Relaxed surfaces of IrGaAu (P4mm)

Miller indices refer to the conventional cell with roughly a = 3.0 Å, c = 10.1 Å. A slab's termination, or an adsorbate's site, needn't be the most stable one. Unless it was free, the lattice is the bulk crystal's, which may come from another functional.

A (001) slab (2 Au, 2 Ga and 2 Ir atoms), relaxed in RPBE with the first 3 atoms held:
6
Lattice="3.0124 0 0 0 3.0124 0 0 0 22.8434" pbc="T T F"
Ir 0 0 9.144
Ga 1.506 1.506 10.584
Ir 0 0 12.277
Au 1.506 1.506 7.187
Ga 1.506 1.506 13.836
Au 0 0 15.669

A (001) slab with H added as an adsorbate (8 Au, 8 Ga, 1 H and 8 Ir atoms), relaxed in RPBE with the first 16 atoms held:
25
Lattice="6.0249 0 0 0 6.0249 0 0 0 22.8434" pbc="T T F"
Au 0 0 5.924
Au 3.012 0 5.924
Au 0 3.012 5.924
Au 3.012 3.012 5.924
Ga 1.506 1.506 7.757
Ga 4.519 1.506 7.757
Ga 1.506 4.519 7.757
Ga 4.519 4.519 7.757
Ir 0 0 9.317
Ir 3.012 0 9.317
Ir 0 3.012 9.317
Ir 3.012 3.012 9.317
Ga 1.506 1.506 11.009
Ga 4.519 1.506 11.009
Ga 1.506 4.519 11.009
Ga 4.519 4.519 11.009
Ir 0 3.023 12.427
Ir 0 6.014 12.427
Ir 3.012 0.006 12.46
Ir 3.012 3.007 12.46
Au 1.513 1.506 14.447
Au 4.512 1.506 14.447
Au 1.501 4.519 14.396
Au 4.524 4.519 14.396
H 0 1.506 15.372

A (001) slab with H added as an adsorbate (8 Au, 8 Ga, 1 H and 8 Ir atoms), relaxed in RPBE with the first 16 atoms held:
25
Lattice="6.0249 0 0 0 6.0249 0 0 0 22.8434" pbc="T T F"
Au 0 0 5.924
Au 3.012 0 5.924
Au 0 3.012 5.924
Au 3.012 3.012 5.924
Ga 1.506 1.506 7.757
Ga 4.519 1.506 7.757
Ga 1.506 4.519 7.757
Ga 4.519 4.519 7.757
Ir 0 0 9.317
Ir 3.012 0 9.317
Ir 0 3.012 9.317
Ir 3.012 3.012 9.317
Ga 1.506 1.506 11.009
Ga 4.519 1.506 11.009
Ga 1.506 4.519 11.009
Ga 4.519 4.519 11.009
Ir 0 3.011 12.424
Ir 3.013 3.012 12.413
Ir 3.012 6.023 12.425
Ir 0.002 0.004 12.533
H 0.036 0.085 14.246
Au 1.584 1.576 14.431
Au 4.443 1.573 14.429
Au 1.574 4.442 14.428
Au 4.454 4.448 14.425
